Relaxed surfaces of Ni4PtCu (Amm2)

Miller indices refer to the conventional cell with roughly a = 3.6 Å, b = 3.6 Å, c = 10.8 Å. A slab's termination, or an adsorbate's site, needn't be the most stable one. Unless it was free, the lattice is the bulk crystal's, which may come from another functional.

A (113) slab (5 Cu, 20 Ni and 5 Pt atoms, net moment 17.2 μB), relaxed in r2SCAN with the first 6 atoms held:
30
Lattice="5.1042 0 0 1.2909 6.5587 0 0 0 22.5614" pbc="T T F"
Ni 1.261 2.124 11.307
Ni 3.813 2.114 11.3
Cu 2.542 4.237 11.255
Ni 5.094 4.24 11.257
Ni 3.823 6.467 11.286
Pt 6.375 6.475 11.292
Cu 1.271 0.64 7.092
Pt 5.101 2.894 7.133
Ni 3.846 0.641 7.185
Ni 2.553 2.925 7.155
Ni 3.811 5.045 7.203
Ni 1.303 5.066 7.207
Pt 2.537 1.397 9.219
Ni 5.099 1.386 9.204
Ni 1.278 3.604 9.219
Ni 3.822 3.609 9.209
Ni 2.545 5.74 9.185
Cu 5.1 5.719 9.205
Ni 2.538 2.744 13.338
Cu 5.091 2.757 13.315
Ni 1.258 0.634 13.365
Ni 3.797 0.648 13.376
Ni 1.261 4.97 13.372
Pt 3.813 4.985 13.358
Ni 5.071 1.286 15.35
Cu 2.54 1.282 15.433
Ni 3.807 3.461 15.405
Ni 2.502 5.724 15.398
Ni 5.118 5.711 15.403
Pt 1.252 3.5 15.453

A (001) slab (2 Cu, 8 Ni and 2 Pt atoms, net moment 6.9 μB), relaxed in r2SCAN with the first 4 atoms held:
12
Lattice="3.6022 0 0 0 3.6162 0 0 0 23.0452" pbc="T T F"
Cu 0 0 10.606
Ni 1.801 1.808 10.61
Pt 1.801 0 12.446
Ni 0 1.808 12.436
Pt 0 0 7.125
Ni 1.801 1.808 7.194
Ni 1.801 0 8.89
Ni 0 1.808 8.893
Ni 0 0 14.256
Ni 1.801 1.808 14.258
Ni 0 1.808 15.831
Cu 1.801 0 15.927

A (115) slab (7 Cu, 28 Ni and 7 Pt atoms, net moment 24.2 μB), relaxed in r2SCAN with the first 14 atoms held:
42
Lattice="5.1042 0 0 -1.2514 8.3108 0 0 0 25.0836" pbc="T T F"
Ni 3.813 0.493 10.944
Ni 1.261 0.5 10.953
Ni -0.01 2.562 11.432
Cu 2.542 2.56 11.429
Pt 1.271 4.718 12.024
Ni 3.823 4.712 12.016
Ni 0 6.844 12.58
Ni 2.552 6.852 12.589
Cu -0.02 0.601 13.065
Ni 2.532 0.603 13.067
Ni 1.261 2.753 13.652
Pt 3.813 2.759 13.659
Ni -0.01 4.893 14.224
Ni 2.542 4.885 14.215
Pt 0.001 2.325 7.175
Ni 2.553 2.377 7.219
Ni 1.301 4.381 7.739
Ni 3.819 4.38 7.739
Cu 2.55 6.45 8.129
Ni 0.011 6.45 8.219
Ni -0.023 0.311 8.721
Pt 2.528 0.289 8.669
Ni 1.273 2.428 9.317
Ni 3.814 2.432 9.318
Cu -0.007 4.517 9.835
Ni 2.55 4.543 9.823
Ni 1.29 6.682 10.381
Pt 3.833 6.705 10.38
Ni 3.827 6.931 14.707
Cu 1.273 6.95 14.698
Pt 1.249 0.801 15.277
Ni 3.805 0.779 15.281
Ni -0.022 2.978 15.822
Ni 2.521 2.988 15.825
Ni 1.255 5.044 16.351
Cu 3.838 5.031 16.432
Ni -0.007 7.148 16.897
Pt 2.538 7.153 16.945
Ni -0.051 0.977 17.447
Ni 2.512 0.957 17.455
Ni 3.795 2.956 17.814
Cu 1.241 3.044 17.87

A (111) slab (5 Cu, 20 Ni and 5 Pt atoms, net moment 16.7 μB), relaxed in r2SCAN with the first 10 atoms held:
30
Lattice="5.1042 0 0 -1.2711 5.4763 0 0 0 25.8102" pbc="T T F"
Ni 1.261 4.327 11.255
Ni 3.813 4.316 11.252
Pt -0.02 2.279 12.076
Ni 2.532 2.269 12.074
Cu 1.251 0.193 12.888
Ni 3.803 0.196 12.889
Ni 1.251 3.721 13.734
Ni 3.803 3.733 13.737
Ni -0.03 1.674 14.556
Pt 2.522 1.684 14.558
Pt 0.015 3.488 7.164
Ni 2.58 3.48 7.165
Cu 1.288 1.369 7.868
Ni 3.845 1.43 7.958
Ni 1.3 4.943 8.747
Ni 3.838 4.942 8.743
Ni 0.001 2.856 9.585
Pt 2.537 2.864 9.613
Ni 1.264 0.776 10.403
Cu 3.821 0.773 10.411
Cu 2.529 5.087 15.349
Ni -0.025 5.074 15.367
Ni 1.235 3.144 16.207
Ni 3.805 3.13 16.214
Pt -0.037 1.05 17.089
Ni 2.518 1.033 17.084
Ni 2.503 4.516 17.784
Cu -0.004 4.538 17.898
Ni 1.31 2.573 18.488
Ni 3.737 2.602 18.51
